Relaxed surfaces of Al2CuNi (Fm-3m)

Miller indices refer to the conventional cell with roughly a = 5.8 Å. A slab's termination, or an adsorbate's site, needn't be the most stable one. Unless it was free, the lattice is the bulk crystal's, which may come from another functional.

A (110) slab (8 Al, 4 Cu and 4 Ni atoms), relaxed in RPBE:
16
Lattice="4.1854 0 0 0 5.919 0 0 0 20.4181" pbc="T T F"
Al 2.093 1.449 6.998
Cu 0 2.96 6.995
Al 2.093 4.47 6.998
Ni 0 0 7.175
Al 0 1.506 9.122
Al 0 4.413 9.122
Cu 2.093 0 9.177
Ni 2.093 2.96 9.217
Ni 0 0 11.202
Cu 0 2.96 11.241
Al 2.093 1.454 11.296
Al 2.093 4.465 11.296
Ni 2.093 2.96 13.243
Cu 2.093 0 13.424
Al 0 1.511 13.42
Al 0 4.408 13.42

A (110) slab with H added as an adsorbate (16 Al, 8 Cu, 1 H and 8 Ni atoms), relaxed in RPBE with the first 16 atoms held:
33
Lattice="4.1854 5.919 0 -4.1854 5.919 0 0 0 20.4181" pbc="T T F"
Cu 0 2.96 5.745
Al -2.093 4.47 5.748
Al 2.093 4.47 5.748
Al -2.093 7.368 5.748
Al 2.093 7.368 5.748
Cu 0 8.879 5.745
Ni 0 0 5.925
Ni 0 5.919 5.925
Al 0 1.506 7.872
Al 0 4.413 7.872
Cu -2.093 5.919 7.927
Cu 2.093 5.919 7.927
Al 0 7.425 7.872
Al 0 10.332 7.872
Ni -2.093 2.96 7.967
Ni 2.093 2.96 7.967
Cu -0.008 2.955 9.988
Al -2.097 4.463 9.987
Al 2.08 4.464 10.019
Ni -0.005 5.922 9.977
Al -2.102 7.366 10.02
Al 2.088 7.39 10.045
Cu -0.003 8.878 10
Ni -0.004 11.827 10.016
Ni -2.106 3.07 12.033
Ni -2.1 8.846 11.964
Al 0.062 4.416 12.124
Al -0.09 10.325 12.13
Al -0.023 1.537 12.168
Cu -2.104 5.915 12.153
Cu 2.089 5.954 12.166
Al -0.008 7.42 12.164
H -2.578 4.334 13.025

A (110) slab with H added as an adsorbate (16 Al, 8 Cu, 1 H and 8 Ni atoms), relaxed in RPBE with the first 16 atoms held:
33
Lattice="4.1854 5.919 0 -4.1854 5.919 0 0 0 20.4181" pbc="T T F"
Cu 0 2.96 5.745
Al -2.093 4.47 5.748
Al 2.093 4.47 5.748
Al -2.093 7.368 5.748
Al 2.093 7.368 5.748
Cu 0 8.879 5.745
Ni 0 0 5.925
Ni 0 5.919 5.925
Al 0 1.506 7.872
Al 0 4.413 7.872
Cu -2.093 5.919 7.927
Cu 2.093 5.919 7.927
Al 0 7.425 7.872
Al 0 10.332 7.872
Ni -2.093 2.96 7.967
Ni 2.093 2.96 7.967
Ni 0.001 0.005 9.944
Ni 0.001 5.914 9.944
Cu 0.01 2.96 9.988
Al -2.09 4.465 10.04
Al 2.107 4.46 10.013
Al -2.079 7.378 10.013
Al 2.096 7.373 10.04
Cu 0.019 8.879 10.005
Ni -2.087 8.879 11.943
Ni -2.07 2.96 12.046
Al 0.002 1.493 12.135
Al 0.002 4.426 12.135
Cu 2.082 5.884 12.146
Cu -2.104 5.954 12.146
Al -0.004 7.425 12.168
Al -0.004 10.332 12.168
H -0.97 2.96 13.182

A (110) slab with H added as an adsorbate (16 Al, 8 Cu, 1 H and 8 Ni atoms), relaxed in RPBE with the first 16 atoms held:
33
Lattice="4.1854 5.919 0 -4.1854 5.919 0 0 0 20.4181" pbc="T T F"
Cu 0 2.96 5.745
Al -2.093 4.47 5.748
Al 2.093 4.47 5.748
Al -2.093 7.368 5.748
Al 2.093 7.368 5.748
Cu 0 8.879 5.745
Ni 0 0 5.925
Ni 0 5.919 5.925
Al 0 1.506 7.872
Al 0 4.413 7.872
Cu -2.093 5.919 7.927
Cu 2.093 5.919 7.927
Al 0 7.425 7.872
Al 0 10.332 7.872
Ni -2.093 2.96 7.967
Ni 2.093 2.96 7.967
Cu 0.01 2.963 9.997
Al -2.093 4.46 10.018
Al 2.093 4.46 10.044
Ni -4.179 5.923 10.01
Ni -0.006 5.923 10.01
Al -2.093 7.374 9.979
Al 2.093 7.379 10.02
Cu -0.01 8.882 9.997
Ni -2.093 2.984 11.978
Ni -2.093 8.771 12.023
Al -0.061 1.513 12.138
Cu -2.093 5.906 12.134
Al 0.061 7.433 12.138
Al 0.014 4.398 12.172
Cu 2.093 5.906 12.167
Al -0.014 10.317 12.172
H -2.093 7.471 13.023

A (110) slab with CO added as an adsorbate (16 Al, 1 C, 8 Cu, 8 Ni and 1 O atoms), relaxed in RPBE with the first 16 atoms held:
34
Lattice="4.1854 5.919 0 -4.1854 5.919 0 0 0 20.4181" pbc="T T F"
Cu 0 2.96 5.745
Al -2.093 4.47 5.748
Al 2.093 4.47 5.748
Al -2.093 7.368 5.748
Al 2.093 7.368 5.748
Cu 0 8.879 5.745
Ni 0 0 5.925
Ni 0 5.919 5.925
Al 0 1.506 7.872
Al 0 4.413 7.872
Cu -2.093 5.919 7.927
Cu 2.093 5.919 7.927
Al 0 7.425 7.872
Al 0 10.332 7.872
Ni -2.093 2.96 7.967
Ni 2.093 2.96 7.967
Ni 0 0 9.94
Ni 0 5.919 9.94
Cu -0.007 2.96 9.992
Al -2.093 4.47 10.012
Al 2.093 7.369 10.012
Cu 0.007 8.879 9.992
Al 2.093 4.44 10.063
Al -2.093 7.398 10.063
Ni -2.093 2.96 11.948
Al -0.031 1.483 12.129
Al -0.031 4.436 12.129
Cu -2.093 5.908 12.135
Cu 2.093 5.931 12.135
Al 0.031 7.402 12.129
Al 0.031 10.356 12.128
Ni 2.093 2.96 12.313
C 2.094 2.963 14.098
O 2.095 2.964 15.257
